Relaxed point defects in HfTi2O6 (Pbcn)

Each is one defect in a periodic cell, named by the atoms that it adds and removes. Nearby atoms may have rearranged, and its site needn't be the most stable one. Unless it was free, the lattice is the bulk crystal's, which may come from another functional.

One O vacancy (Hf16O95Ti32, charge +2), loosely relaxed in r2SCAN:
143
Lattice="0 -10.6573 0 0 -5.3287 9.9613 -14.2119 0 0" pbc="T T T"
O -8.35 -10.251 0.077
O -12.998 -7.573 0.06
O -8.345 -4.93 0.092
O -12.983 -2.252 0.136
O -5.979 -8.461 0.33
O -1.115 -5.824 0.323
O -5.972 -3.137 0.337
O -1.123 -0.492 0.359
O -10.834 -8.649 0.702
O -10.52 -5.97 0.706
O -10.814 -3.312 0.725
O -10.513 -0.661 0.714
Ti -4.723 -9.679 0.948
Ti -2.384 -7.034 0.945
Ti -2.419 -1.699 0.913
Ti -4.735 -4.372 0.957
Hf -7.114 -6.79 1.232
Hf -0.032 -4.138 1.242
Hf -0.031 -9.466 1.283
Hf -7.097 -1.456 1.26
Ti -9.494 -9.68 1.518
Ti -11.864 -6.984 1.455
Ti -9.489 -4.333 1.554
Ti -11.815 -1.666 1.58
O -3.714 -11.338 1.77
O -3.389 -8.676 1.784
O -3.709 -6.017 1.783
O -3.413 -3.347 1.782
O -8.251 -8.461 2.16
O -13.097 -5.818 2.176
O -8.223 -3.122 2.163
O -13.061 -11.122 2.328
O -1.236 -2.388 2.317
O -5.868 -10.268 2.406
O -1.195 -7.654 2.392
O -5.869 -4.938 2.407
O -8.344 -11.05 2.572
O -12.936 -8.43 2.599
O -8.322 -5.713 2.579
O -13.001 -3.09 2.586
O -1.152 -10.265 2.833
O -5.985 -7.539 2.816
O -1.153 -4.924 2.826
O -5.958 -2.208 2.829
O -10.509 -9.986 3.21
O -10.752 -7.265 3.159
O -10.495 -4.648 3.206
O -10.79 -2.012 3.189
Ti -4.694 -11.646 3.439
Ti -2.392 -9.004 3.43
Ti -4.735 -6.326 3.432
Ti -2.414 -3.698 3.426
Hf -0.108 -12.054 3.645
Hf -7.105 -9.212 3.724
Hf -7.075 -3.854 3.736
Hf -0.021 -6.569 3.753
Ti -11.569 -8.681 3.926
Ti -9.49 -11.634 4.035
Ti -11.826 -3.636 4.043
Ti -9.399 -6.194 4.089
O -3.326 -12.642 4.249
O -3.694 -10.012 4.282
O -3.393 -7.342 4.264
O -3.721 -4.679 4.277
O -8.231 -12.846 4.653
O -8.237 -7.502 4.658
O -13.081 -4.87 4.671
O -1.182 -3.057 4.847
O -5.863 -11.064 4.889
O -1.234 -8.41 4.887
O -5.889 -5.726 4.889
O -12.917 -12.801 4.982
O -8.333 -10.25 5.069
O -12.996 -7.756 5.085
O -8.347 -4.884 5.074
O -0.969 -11.096 5.289
O -5.971 -8.463 5.308
O -1.14 -5.811 5.32
O -5.955 -3.118 5.316
O -10.524 -11.297 5.671
O -10.8 -8.652 5.688
O -10.518 -5.984 5.703
O -10.836 -3.315 5.705
Ti -2.333 -12.297 5.914
Ti -4.731 -9.691 5.922
Ti -2.43 -7.021 5.908
Ti -4.706 -4.345 5.93
Hf -7.097 -12.106 6.226
Hf -7.083 -6.785 6.249
Hf -0.034 -4.15 6.253
Hf -0.143 -9.328 6.407
Ti -11.832 -12.311 6.503
Ti -9.474 -9.685 6.539
Ti -11.817 -7.024 6.55
Ti -9.531 -4.329 6.564
O -3.364 -13.981 6.729
O -3.677 -11.329 6.753
O -3.402 -8.658 6.757
O -3.717 -5.993 6.762
O -13.1 -11.019 7.032
O -8.25 -13.781 7.144
O -8.227 -8.464 7.148
O -13.085 -5.797 7.142
O -1.206 -7.653 7.343
O -1.217 -12.932 7.361
O -5.873 -10.278 7.378
O -5.885 -4.943 7.375
O -13.002 -13.684 7.537
O -8.348 -11.065 7.556
O -13.002 -8.348 7.628
O -8.353 -5.732 7.554
O -5.966 -12.874 7.8
O -1.2 -10.22 7.833
O -5.961 -7.54 7.812
O -1.146 -4.896 7.82
O -10.845 -12.631 8.183
O -10.502 -9.977 8.185
O -10.82 -7.326 8.179
O -10.517 -4.656 8.196
Ti -2.401 -14.302 8.415
Ti -4.711 -11.655 8.408
Ti -2.475 -8.952 8.444
Ti -4.741 -6.284 8.416
Hf -7.111 -14.53 8.712
Hf -14.205 -11.848 8.672
Hf -7.098 -9.221 8.731
Hf -14.202 -6.566 8.735
Ti -11.841 -14.295 9.008
Ti -9.507 -11.633 9.012
Ti -9.488 -6.313 9.022
Ti -11.802 -8.965 9.053
O -3.716 -15.322 9.247
O -3.384 -12.662 9.249
O -3.4 -7.331 9.235
O -3.731 -10.01 9.252
O -8.255 -12.861 9.628
O -13.079 -10.197 9.62
O -8.237 -7.528 9.637
O -13.085 -15.521 9.668
O -1.237 -8.404 9.834
O -1.239 -13.756 9.879
O -5.882 -11.069 9.864
O -5.885 -5.728 9.872

One O vacancy (Hf16O95Ti32, charge +1, atomic moments summing to 0.9 μB), loosely relaxed in r2SCAN:
143
Lattice="0 -10.6573 0 0 -5.3287 9.9613 -14.2119 0 0" pbc="T T T"
O -13.007 -7.576 0.043
O -8.347 -10.254 0.089
O -8.326 -4.943 0.11
O -12.984 -2.248 0.142
O -5.984 -8.469 0.327
O -1.114 -5.829 0.313
O -5.972 -3.143 0.333
O -1.113 -0.501 0.355
O -10.843 -8.653 0.697
O -10.519 -5.966 0.697
O -10.814 -3.311 0.736
O -10.512 -0.657 0.719
Ti -4.731 -9.682 0.948
Ti -2.388 -7.033 0.939
Ti -2.413 -1.694 0.904
Ti -4.735 -4.372 0.957
Hf -7.131 -6.784 1.232
Hf -0.028 -4.136 1.238
Hf -0.019 -9.458 1.283
Hf -7.105 -1.461 1.253
Ti -11.87 -6.979 1.449
Ti -9.507 -9.677 1.534
Ti -9.486 -4.345 1.56
Ti -11.812 -1.665 1.581
O -3.709 -11.341 1.77
O -3.402 -8.673 1.782
O -3.709 -6.017 1.783
O -3.413 -3.348 1.785
O -8.247 -8.454 2.155
O -13.103 -5.796 2.162
O -8.226 -3.123 2.161
O -13.056 -11.109 2.326
O -1.236 -2.385 2.316
O -5.857 -10.262 2.42
O -1.219 -7.642 2.398
O -5.863 -4.929 2.416
O -8.329 -11.05 2.573
O -12.972 -8.388 2.596
O -8.319 -5.707 2.593
O -13.005 -3.081 2.585
O -1.152 -10.259 2.827
O -5.99 -7.532 2.814
O -1.153 -4.922 2.82
O -5.96 -2.206 2.826
O -10.755 -7.258 3.093
O -10.469 -9.974 3.227
O -10.499 -4.646 3.213
O -10.784 -2.011 3.185
Ti -4.694 -11.655 3.435
Ti -2.404 -9.004 3.424
Ti -4.743 -6.321 3.432
Ti -2.413 -3.695 3.427
Hf -0.107 -12.041 3.641
Hf -7.115 -9.208 3.721
Hf -0.016 -6.574 3.725
Hf -7.095 -3.867 3.74
Ti -9.49 -11.621 4.029
Ti -11.585 -8.661 3.953
Ti -11.826 -3.629 4.038
Ti -9.443 -6.231 4.091
O -3.317 -12.645 4.25
O -3.693 -10.017 4.279
O -3.404 -7.344 4.261
O -3.716 -4.679 4.278
O -8.234 -12.856 4.647
O -8.245 -7.527 4.662
O -13.075 -4.872 4.666
O -1.169 -3.059 4.849
O -5.843 -11.084 4.904
O -1.264 -8.426 4.891
O -5.884 -5.734 4.899
O -12.895 -12.767 4.957
O -8.307 -10.27 5.081
O -13.047 -7.785 5.1
O -8.341 -4.902 5.082
O -0.964 -11.097 5.288
O -5.97 -8.471 5.303
O -1.139 -5.823 5.306
O -5.96 -3.128 5.313
O -10.501 -11.31 5.683
O -10.82 -8.688 5.747
O -10.494 -5.969 5.725
O -10.847 -3.314 5.708
Ti -2.326 -12.299 5.917
Ti -4.731 -9.695 5.918
Ti -2.435 -7.026 5.9
Ti -4.708 -4.346 5.933
Hf -7.108 -12.111 6.219
Hf -7.103 -6.792 6.246
Hf -0.034 -4.183 6.261
Hf -0.136 -9.313 6.395
Ti -11.83 -12.314 6.492
Ti -9.474 -9.691 6.537
Ti -11.811 -7.053 6.513
Ti -9.528 -4.333 6.547
O -3.361 -13.982 6.726
O -3.666 -11.33 6.755
O -3.405 -8.658 6.756
O -3.716 -5.995 6.76
O -13.092 -11.009 7.027
O -8.25 -13.773 7.141
O -13.096 -5.792 7.135
O -8.215 -8.45 7.155
O -1.208 -7.652 7.34
O -1.222 -12.925 7.375
O -5.854 -10.265 7.388
O -5.872 -4.926 7.39
O -13.001 -13.681 7.518
O -8.319 -11.054 7.581
O -13.013 -8.339 7.645
O -8.335 -5.714 7.569
O -5.967 -12.865 7.795
O -1.194 -10.213 7.828
O -5.961 -7.533 7.808
O -1.156 -4.902 7.821
O -10.846 -12.629 8.181
O -10.483 -9.976 8.213
O -10.816 -7.323 8.189
O -10.511 -4.649 8.196
Ti -2.403 -14.3 8.42
Ti -4.716 -11.652 8.407
Ti -2.471 -8.954 8.439
Ti -4.743 -6.283 8.412
Hf -7.129 -14.532 8.712
Hf -14.191 -11.833 8.66
Hf -7.11 -9.22 8.723
Hf -14.181 -6.563 8.716
Ti -11.841 -14.294 9.002
Ti -9.509 -11.629 9.009
Ti -9.494 -6.309 9.02
Ti -11.791 -8.951 9.052
O -3.715 -15.322 9.249
O -3.386 -12.662 9.246
O -3.399 -7.33 9.231
O -3.724 -10.008 9.255
O -8.259 -12.866 9.629
O -13.073 -10.19 9.617
O -8.242 -7.532 9.639
O -13.083 -15.521 9.664
O -1.244 -8.413 9.836
O -1.258 -13.776 9.895
O -5.87 -11.082 9.876
O -5.878 -5.74 9.882

One Hf vacancy (Hf15O96Ti32, charge -4), loosely relaxed in r2SCAN:
143
Lattice="0 -10.6573 0 0 -5.3287 9.9613 -14.2119 0 0" pbc="T T T"
O -8.329 -10.251 0.104
O -8.338 -4.918 0.081
O -13.029 -2.296 0.143
O -1.281 -0.505 0.162
O -5.981 -8.467 0.325
O -5.982 -3.142 0.326
O -1.146 -5.736 0.395
O -10.475 -6.022 0.739
O -10.804 -3.354 0.711
O -10.452 -0.684 0.742
O -10.853 -8.698 0.771
Ti -4.698 -9.689 0.917
Ti -4.711 -4.371 0.947
Ti -2.361 -1.66 0.92
Ti -2.316 -7.074 0.961
Hf -7.105 -6.794 1.244
Hf -0.001 -4.06 1.245
Hf -7.106 -1.455 1.244
Ti -11.898 -7.076 1.527
Ti -9.501 -4.376 1.542
Ti -9.516 -9.692 1.572
Ti -11.851 -1.663 1.57
O -3.761 -11.339 1.746
O -3.36 -8.695 1.718
O -3.737 -6.017 1.748
O -3.406 -3.351 1.778
O -13.069 -5.739 2.093
O -8.232 -8.469 2.163
O -8.23 -3.145 2.162
O -12.933 -11.166 2.328
O -1.182 -2.295 2.345
O -5.882 -10.247 2.386
O -5.872 -4.913 2.409
O -8.328 -11.063 2.594
O -1.377 -7.446 2.552
O -8.32 -5.739 2.583
O -12.93 -3.098 2.574
O -13.002 -8.188 2.699
O -5.972 -7.532 2.816
O -1.096 -4.825 2.841
O -5.977 -2.188 2.822
O -1.267 -10.351 2.955
O -10.487 -9.988 3.239
O -10.754 -7.332 3.207
O -10.479 -4.668 3.218
O -10.764 -2.029 3.207
Ti -4.704 -11.609 3.418
Ti -2.3 -9.022 3.372
Ti -4.683 -6.317 3.414
Ti -2.384 -3.641 3.409
Hf -0.022 -11.818 3.704
Hf -7.102 -9.212 3.738
Hf -14.137 -6.542 3.675
Hf -7.099 -3.876 3.75
Ti -9.51 -11.629 4.049
Ti -11.892 -8.948 4.002
Ti -9.503 -6.308 4.038
Ti -11.801 -3.624 4.033
O -3.372 -12.637 4.232
O -3.758 -9.972 4.247
O -3.452 -7.331 4.312
O -3.694 -4.659 4.259
O -13.053 -4.871 4.616
O -8.226 -12.846 4.659
O -13.099 -10.172 4.7
O -8.229 -7.528 4.651
O -5.898 -11.05 4.875
O -1.279 -8.47 4.948
O -5.864 -5.726 4.884
O -1.233 -3.059 4.867
O -12.974 -12.924 5.058
O -8.339 -10.248 5.083
O -13.006 -7.61 5.117
O -8.315 -4.927 5.09
O -5.99 -8.454 5.314
O -1.116 -5.83 5.277
O -5.949 -3.122 5.307
O -1.11 -11.145 5.396
O -10.509 -11.333 5.699
O -10.828 -8.665 5.695
O -10.485 -6.002 5.716
O -10.793 -3.336 5.684
Ti -2.386 -12.353 5.917
Ti -4.702 -9.674 5.89
Ti -2.37 -7.033 5.897
Ti -4.692 -4.353 5.925
Hf -7.107 -12.089 6.239
Hf -7.103 -6.76 6.211
Hf -14.2 -4.117 6.19
Hf -0.014 -9.444 6.26
Ti -9.522 -9.684 6.526
Ti -11.829 -7.027 6.535
Ti -11.842 -12.365 6.552
Ti -9.51 -4.348 6.561
O -3.729 -11.328 6.735
O -3.385 -13.99 6.755
O -3.419 -8.661 6.765
O -3.704 -6.001 6.75
O -8.222 -13.785 7.136
O -8.263 -8.452 7.142
O -13.104 -5.818 7.055
O -13.096 -11.162 7.172
O -1.206 -12.938 7.333
O -5.898 -10.255 7.36
O -1.237 -7.593 7.391
O -5.873 -4.917 7.367
O -12.931 -13.801 7.5
O -8.348 -11.055 7.566
O -12.978 -8.392 7.583
O -8.315 -5.723 7.576
O -5.986 -12.854 7.801
O -1.159 -10.198 7.835
O -5.987 -7.515 7.792
O -1.114 -4.84 7.752
O -10.759 -12.663 8.138
O -10.516 -9.991 8.193
O -10.84 -7.311 8.218
O -10.454 -4.646 8.206
Ti -2.323 -14.274 8.45
Ti -4.711 -11.632 8.413
Ti -2.411 -8.948 8.418
Ti -4.702 -6.297 8.4
Hf -7.109 -14.542 8.712
Hf -7.112 -9.205 8.701
Hf -14.191 -6.49 8.748
Hf -0.077 -11.868 8.776
Ti -9.528 -11.648 9.035
Ti -11.828 -8.971 9.041
Ti -9.509 -6.283 9.032
Ti -11.913 -14.353 9.078
O -3.725 -15.313 9.212
O -3.458 -12.656 9.243
O -3.732 -9.993 9.231
O -3.448 -7.353 9.242
O -12.946 -15.68 9.495
O -8.241 -12.865 9.636
O -13.115 -10.155 9.611
O -8.237 -7.52 9.629
O -1.209 -13.514 9.751
O -12.835 -12.775 9.896
O -5.892 -11.066 9.869
O -1.278 -8.422 9.875
O -5.884 -5.733 9.857

One Hf vacancy (Hf15O96Ti32, charge -3, atomic moments summing to 0.8 μB), loosely relaxed in r2SCAN:
143
Lattice="0 -10.6573 0 0 -5.3287 9.9613 -14.2119 0 0" pbc="T T T"
O -8.328 -10.254 0.106
O -8.338 -4.919 0.082
O -13.028 -2.302 0.149
O -1.27 -0.495 0.194
O -5.978 -8.465 0.327
O -5.982 -3.139 0.326
O -1.15 -5.727 0.391
O -10.476 -6.022 0.74
O -10.809 -3.355 0.715
O -10.454 -0.683 0.739
O -10.861 -8.7 0.767
Ti -4.699 -9.689 0.917
Ti -4.713 -4.37 0.945
Ti -2.372 -1.666 0.922
Ti -2.318 -7.069 0.955
Hf -7.107 -6.794 1.244
Hf -0.001 -4.059 1.243
Hf -7.108 -1.454 1.243
Ti -11.894 -7.071 1.533
Ti -9.5 -4.375 1.543
Ti -9.515 -9.692 1.572
Ti -11.841 -1.667 1.566
O -3.758 -11.336 1.75
O -3.35 -8.698 1.724
O -3.735 -6.018 1.748
O -3.402 -3.351 1.773
O -13.064 -5.728 2.095
O -8.234 -8.467 2.161
O -8.231 -3.142 2.161
O -12.944 -11.156 2.297
O -1.185 -2.298 2.34
O -5.88 -10.247 2.386
O -5.869 -4.912 2.41
O -8.329 -11.059 2.595
O -1.372 -7.457 2.552
O -8.319 -5.736 2.585
O -12.946 -3.082 2.593
O -13.003 -8.179 2.707
O -5.971 -7.531 2.816
O -1.094 -4.832 2.84
O -5.977 -2.188 2.822
O -1.267 -10.373 3.002
O -10.493 -9.987 3.236
O -10.753 -7.331 3.204
O -10.478 -4.667 3.22
O -10.772 -2.025 3.209
Ti -4.714 -11.609 3.415
Ti -2.325 -8.995 3.388
Ti -4.689 -6.312 3.41
Ti -2.382 -3.648 3.404
Hf -14.193 -11.864 3.695
Hf -7.107 -9.212 3.736
Hf -14.131 -6.536 3.673
Hf -7.102 -3.875 3.749
Ti -11.886 -8.949 4.004
Ti -9.5 -6.308 4.036
Ti -11.796 -3.628 4.038
Ti -9.508 -11.63 4.05
O -3.374 -12.634 4.234
O -3.749 -9.965 4.245
O -3.446 -7.334 4.302
O -3.692 -4.66 4.259
O -8.23 -7.53 4.65
O -13.05 -4.874 4.635
O -8.227 -12.848 4.658
O -13.094 -10.177 4.69
O -5.895 -11.049 4.875
O -5.863 -5.725 4.885
O -1.231 -3.062 4.859
O -1.287 -8.475 4.951
O -12.969 -12.928 5.068
O -8.34 -10.248 5.083
O -13.016 -7.605 5.135
O -8.314 -4.93 5.093
O -5.989 -8.453 5.312
O -1.111 -5.83 5.283
O -5.949 -3.121 5.307
O -1.107 -11.146 5.356
O -10.507 -11.33 5.7
O -10.832 -8.663 5.699
O -10.488 -6.002 5.718
O -10.788 -3.332 5.684
Ti -2.409 -12.369 5.913
Ti -4.71 -9.67 5.895
Ti -2.376 -7.026 5.896
Ti -4.697 -4.355 5.922
Hf -7.106 -12.09 6.238
Hf -7.106 -6.76 6.21
Hf -0.001 -4.112 6.196
Hf -0.001 -9.439 6.254
Ti -9.517 -9.687 6.528
Ti -11.808 -7.04 6.536
Ti -11.836 -12.36 6.554
Ti -9.502 -4.345 6.557
O -3.724 -11.327 6.731
O -3.706 -5.997 6.75
O -3.381 -13.986 6.75
O -3.423 -8.657 6.765
O -8.222 -13.783 7.137
O -8.263 -8.451 7.141
O -13.103 -5.817 7.095
O -13.102 -11.16 7.165
O -1.197 -12.931 7.311
O -5.896 -10.255 7.359
O -1.244 -7.596 7.382
O -5.87 -4.915 7.369
O -12.927 -13.801 7.501
O -8.346 -11.054 7.567
O -12.981 -8.393 7.591
O -8.316 -5.72 7.578
O -5.983 -12.854 7.801
O -1.161 -10.2 7.815
O -5.987 -7.514 7.792
O -1.121 -4.844 7.761
O -10.765 -12.665 8.147
O -10.517 -9.993 8.193
O -10.839 -7.31 8.217
O -10.46 -4.639 8.207
Ti -2.327 -14.273 8.448
Ti -4.714 -11.632 8.415
Ti -2.415 -8.953 8.412
Ti -4.705 -6.297 8.399
Hf -7.106 -14.541 8.714
Hf -7.112 -9.204 8.702
Hf -0.083 -11.863 8.776
Hf -0.02 -6.533 8.757
Ti -9.522 -11.644 9.039
Ti -11.828 -8.978 9.044
Ti -9.502 -6.283 9.033
Ti -11.89 -14.324 9.063
O -3.72 -15.31 9.215
O -3.458 -12.654 9.245
O -3.733 -9.991 9.23
O -3.441 -7.349 9.241
O -12.948 -15.701 9.455
O -8.242 -12.865 9.635
O -13.116 -10.162 9.609
O -8.239 -7.522 9.628
O -1.207 -13.507 9.742
O -12.84 -12.784 9.898
O -5.892 -11.064 9.869
O -1.267 -8.41 9.859
O -5.882 -5.73 9.858

One Ti vacancy (Hf16O96Ti31, charge -4), loosely relaxed in r2SCAN:
143
Lattice="0 -10.6573 0 0 -5.3287 9.9613 -14.2119 0 0" pbc="T T T"
O -8.308 -10.299 0.084
O -8.295 -4.963 0.104
O -13.013 -2.267 0.104
O -5.975 -8.486 0.316
O -1.116 -5.823 0.333
O -6.001 -3.167 0.309
O -1.123 -0.52 0.288
O -10.84 -8.667 0.684
O -10.476 -5.996 0.69
O -10.845 -3.33 0.727
O -10.486 -0.667 0.726
Ti -4.704 -9.693 0.947
Ti -4.707 -4.351 0.936
Ti -2.399 -7.018 0.963
Ti -2.37 -1.704 0.951
Hf -7.131 -6.783 1.239
Hf -14.186 -4.103 1.249
Hf -7.157 -1.469 1.178
Hf -14.186 -9.477 1.268
Ti -9.524 -4.396 1.505
Ti -11.818 -1.681 1.541
Ti -9.526 -9.676 1.6
Ti -11.853 -7.138 1.613
O -3.697 -11.328 1.788
O -3.416 -8.657 1.787
O -3.707 -5.985 1.79
O -3.424 -3.335 1.81
O -13.081 -11.113 2.094
O -8.208 -8.442 2.137
O -13.019 -5.733 2.116
O -8.276 -3.115 2.103
O -5.847 -4.872 2.447
O -1.261 -2.244 2.444
O -5.791 -10.177 2.468
O -13.136 -8.242 2.475
O -1.362 -7.497 2.516
O -8.231 -11.04 2.572
O -8.307 -5.696 2.59
O -12.994 -3.029 2.599
O -1.15 -10.159 2.804
O -5.985 -7.488 2.817
O -1.099 -4.837 2.824
O -6 -2.158 2.783
O -10.714 -7.255 3.089
O -10.348 -10.014 3.174
O -10.464 -4.626 3.203
O -10.861 -1.98 3.224
Ti -4.721 -11.639 3.429
Ti -4.719 -6.285 3.449
Ti -2.376 -3.64 3.448
Ti -2.413 -8.955 3.462
Hf -7.121 -9.205 3.715
Hf -14.11 -6.586 3.66
Hf -7.179 -3.835 3.692
Hf -14.127 -11.823 3.758
Ti -9.55 -11.506 3.981
Ti -9.513 -6.336 4.022
Ti -11.795 -3.642 4.009
O -3.416 -12.669 4.278
O -3.71 -10.008 4.283
O -3.44 -7.337 4.294
O -3.701 -4.666 4.289
O -8.26 -12.861 4.602
O -13.099 -10.376 4.615
O -8.236 -7.553 4.64
O -13.017 -4.933 4.6
O -5.844 -11.117 4.938
O -1.333 -8.502 4.995
O -5.828 -5.793 4.956
O -1.302 -3.163 4.987
O -13.038 -13.036 5.106
O -8.293 -10.288 5.087
O -13.129 -7.639 5.132
O -8.307 -4.942 5.073
O -1.164 -11.181 5.293
O -5.981 -8.5 5.304
O -1.093 -5.871 5.28
O -5.998 -3.167 5.283
O -10.469 -11.336 5.709
O -10.504 -5.993 5.668
O -10.819 -3.34 5.674
Ti -2.4 -12.367 5.934
Ti -4.707 -9.694 5.934
O -10.789 -8.628 5.93
Ti -2.371 -7.028 5.935
Ti -4.729 -4.358 5.935
Hf -14.042 -9.489 6.038
Hf -7.179 -12.129 6.169
Hf -7.122 -6.807 6.217
Hf -14.13 -4.177 6.167
Ti -11.855 -7.127 6.365
Ti -11.817 -12.353 6.484
Ti -9.519 -9.696 6.516
Ti -9.5 -4.381 6.503
O -3.421 -13.993 6.793
O -3.71 -11.33 6.772
O -3.418 -8.66 6.778
O -3.709 -5.993 6.769
O -8.255 -13.795 7.124
O -13.016 -11.105 7.148
O -8.216 -8.462 7.119
O -13.046 -5.766 7.118
O -5.82 -10.205 7.44
O -5.863 -4.889 7.425
O -12.99 -13.714 7.524
O -1.302 -12.817 7.478
O -1.362 -7.437 7.522
O -8.344 -5.739 7.542
O -8.298 -11.045 7.591
O -13.036 -8.349 7.574
O -1.073 -10.105 7.749
O -5.998 -12.825 7.775
O -5.982 -7.503 7.798
O -1.089 -4.784 7.777
O -10.798 -12.652 8.122
O -10.468 -9.98 8.241
O -10.88 -7.274 8.241
O -10.477 -4.636 8.178
Ti -2.368 -14.278 8.431
Ti -4.726 -11.643 8.416
Ti -2.351 -8.979 8.398
Ti -4.688 -6.31 8.417
Hf -7.136 -14.531 8.721
Hf -14.187 -11.803 8.694
Hf -7.137 -9.221 8.681
Hf -14.143 -6.509 8.655
Ti -11.836 -14.262 8.989
Ti -9.523 -11.636 9.032
Ti -11.823 -8.93 8.981
Ti -9.531 -6.291 8.994
O -3.683 -15.327 9.254
O -3.416 -12.667 9.276
O -3.687 -10.001 9.262
O -3.445 -7.346 9.295
O -13.067 -15.5 9.614
O -8.247 -12.878 9.624
O -13.09 -10.142 9.607
O -8.278 -7.558 9.587
O -12.919 -12.848 9.924
O -5.835 -11.113 9.919
O -1.299 -8.48 9.949
O -5.837 -5.767 9.913
O -1.252 -13.769 9.958

One Ti vacancy (Hf16O96Ti31, charge -3, atomic moments summing to 0.8 μB), loosely relaxed in r2SCAN:
143
Lattice="0 -10.6573 0 0 -5.3287 9.9613 -14.2119 0 0" pbc="T T T"
O -1.262 -8.459 0.001
O -8.314 -10.298 0.081
O -8.297 -4.961 0.104
O -13.014 -2.271 0.129
O -5.978 -8.488 0.317
O -1.1 -5.839 0.309
O -5.998 -3.169 0.306
O -1.12 -0.523 0.302
O -10.845 -8.669 0.683
O -10.482 -5.994 0.693
O -10.845 -3.326 0.739
O -10.494 -0.667 0.721
Ti -4.708 -9.693 0.948
Ti -4.718 -4.359 0.943
Ti -2.39 -1.7 0.928
Ti -2.391 -7.019 0.957
Hf -7.133 -6.79 1.236
Hf -14.178 -4.121 1.223
Hf -7.151 -1.474 1.183
Hf -14.183 -9.468 1.277
Ti -9.517 -4.397 1.518
Ti -9.532 -9.68 1.605
Ti -11.841 -7.139 1.606
Ti -11.816 -1.669 1.555
O -3.694 -11.328 1.786
O -3.413 -8.657 1.784
O -3.705 -5.989 1.789
O -3.421 -3.337 1.801
O -8.214 -8.442 2.134
O -13.017 -5.739 2.114
O -8.27 -3.12 2.108
O -13.084 -11.109 2.163
O -5.849 -4.875 2.449
O -1.275 -2.243 2.43
O -5.789 -10.182 2.47
O -13.13 -8.245 2.505
O -1.355 -7.503 2.515
O -8.232 -11.042 2.569
O -8.315 -5.7 2.587
O -13.014 -3.032 2.6
O -1.129 -10.169 2.83
O -5.988 -7.491 2.815
O -1.099 -4.838 2.799
O -5.995 -2.164 2.786
O -10.724 -7.259 3.095
O -10.359 -10.021 3.172
O -10.468 -4.629 3.209
O -10.845 -1.992 3.211
Ti -4.718 -11.646 3.433
Ti -4.724 -6.29 3.445
Ti -2.387 -3.664 3.434
Ti -2.421 -8.961 3.451
Hf -0.002 -11.904 3.713
Hf -7.125 -9.205 3.709
Hf -14.112 -6.579 3.661
Hf -7.173 -3.836 3.706
Ti -9.544 -11.508 3.977
Ti -9.518 -6.337 4.024
Ti -11.797 -3.631 4.01
O -3.4 -12.672 4.275
O -3.704 -10.014 4.285
O -3.444 -7.343 4.29
O -3.696 -4.673 4.289
O -8.256 -12.86 4.603
O -8.24 -7.555 4.637
O -13.03 -4.909 4.613
O -13.035 -10.34 4.671
O -5.835 -11.122 4.941
O -1.253 -3.127 4.932
O -1.356 -8.51 4.993
O -5.828 -5.789 4.955
O -12.996 -12.951 5.061
O -8.292 -10.288 5.084
O -8.309 -4.944 5.077
O -13.162 -7.659 5.168
O -1.115 -11.185 5.301
O -5.984 -8.501 5.3
O -1.107 -5.859 5.273
O -5.993 -3.164 5.288
O -10.465 -11.336 5.706
O -10.512 -5.988 5.67
O -10.825 -3.337 5.679
Ti -2.387 -12.359 5.932
Ti -4.71 -9.693 5.932
O -10.79 -8.62 5.919
Ti -2.387 -7.018 5.921
Ti -4.726 -4.353 5.935
Hf -7.174 -12.125 6.173
Hf -14.132 -9.388 6.157
Hf -7.127 -6.808 6.209
Hf -14.158 -4.179 6.188
Ti -11.837 -7.122 6.385
Ti -11.796 -12.357 6.488
Ti -9.519 -9.69 6.509
Ti -9.498 -4.377 6.505
O -3.401 -13.993 6.777
O -3.691 -11.325 6.773
O -3.427 -8.651 6.783
O -3.705 -5.988 6.77
O -8.257 -13.79 7.125
O -13.036 -11.075 7.061
O -8.219 -8.459 7.117
O -13.052 -5.765 7.123
O -5.818 -10.207 7.438
O -5.855 -4.88 7.431
O -12.993 -13.701 7.516
O -1.283 -12.841 7.463
O -1.303 -7.498 7.46
O -8.342 -5.735 7.541
O -8.299 -11.043 7.591
O -13.036 -8.332 7.612
O -5.996 -12.826 7.775
O -1.086 -10.111 7.762
O -5.985 -7.498 7.795
O -1.101 -4.815 7.784
O -10.812 -12.643 8.138
O -10.469 -9.974 8.236
O -10.877 -7.273 8.235
O -10.481 -4.632 8.176
Ti -2.372 -14.283 8.435
Ti -4.724 -11.646 8.413
Ti -2.387 -8.969 8.411
Ti -4.706 -6.3 8.41
Hf -7.139 -14.528 8.722
Hf -14.17 -11.809 8.664
Hf -7.136 -9.218 8.678
Hf -14.144 -6.518 8.667
Ti -11.839 -14.269 8.993
Ti -9.519 -11.629 9.033
Ti -11.797 -8.926 9.008
Ti -9.522 -6.286 8.996
O -3.685 -15.329 9.255
O -3.408 -12.667 9.269
O -3.69 -10.004 9.265
O -3.429 -7.342 9.267
O -13.063 -15.513 9.633
O -8.251 -12.877 9.62
O -13.075 -10.161 9.58
O -8.278 -7.557 9.589
O -12.942 -12.869 9.934
O -5.835 -11.116 9.918
O -1.292 -8.474 9.932
O -5.837 -5.77 9.915
